Relaxed crystal structures

Gd2FeH6 (Fm-3m), relaxed in r2SCAN:
{"group": "Fm-3m", "cell": {"a": 7.002}, "sites": [["Gd", "8c", 0.25, 0.25, 0.25], ["Fe", "4a", 0, 0, 0], ["H", "24e", 0.2363, 0, 0]]}

LiGdReH6 (R3m), relaxed in r2SCAN:
{"group": "R3m", "cell": {"a": 4.985, "c": 12.157}, "sites": [["Li", "3a", 0, 0, 0], ["Gd", "3a", 0, 0, 0.489], ["Re", "3a", 0, 0, 0.7341], ["H", "9b", 0.1581, 0.8419, 0.329], ["H", "9b", 0.1646, 0.8354, 0.8192]]}

GdOsH8 (I4mm), relaxed in r2SCAN:
{"group": "I4mm", "cell": {"a": 4.532, "c": 8.09}, "sites": [["Os", "2a", 0, 0, 0], ["Gd", "2a", 0, 0, 0.3701], ["H", "8c", 0.2227, 0.2227, 0.1057], ["H", "8d", 0.3085, 0, 0.878]]}

GdWH8 (I4mm), relaxed in r2SCAN:
{"group": "I4mm", "cell": {"a": 4.682, "c": 7.893}, "sites": [["W", "2a", 0, 0, 0], ["Gd", "2a", 0, 0, 0.4049], ["H", "8c", 0.2345, 0.2345, 0.1093], ["H", "8d", 0.3094, 0, 0.878]]}

GdCoOsH6 (R3m), relaxed in r2SCAN:
{"group": "R3m", "cell": {"a": 4.903, "c": 11.887}, "sites": [["Gd", "3a", 0, 0, 0], ["Co", "3a", 0, 0, 0.4714], ["Os", "3a", 0, 0, 0.2535], ["H", "9b", 0.1629, 0.8371, 0.3392], ["H", "9b", 0.1721, 0.8279, 0.836]]}

GdReMnH7 (R3m), relaxed in r2SCAN:
{"group": "R3m", "cell": {"a": 4.974, "c": 12.685}, "sites": [["Re", "3a", 0, 0, 0], ["Gd", "3a", 0, 0, 0.759], ["Mn", "3a", 0, 0, 0.2838], ["H", "3a", 0, 0, 0.1395], ["H", "9b", 0.187, 0.813, 0.0589], ["H", "9b", 0.8371, 0.1629, 0.9181]]}
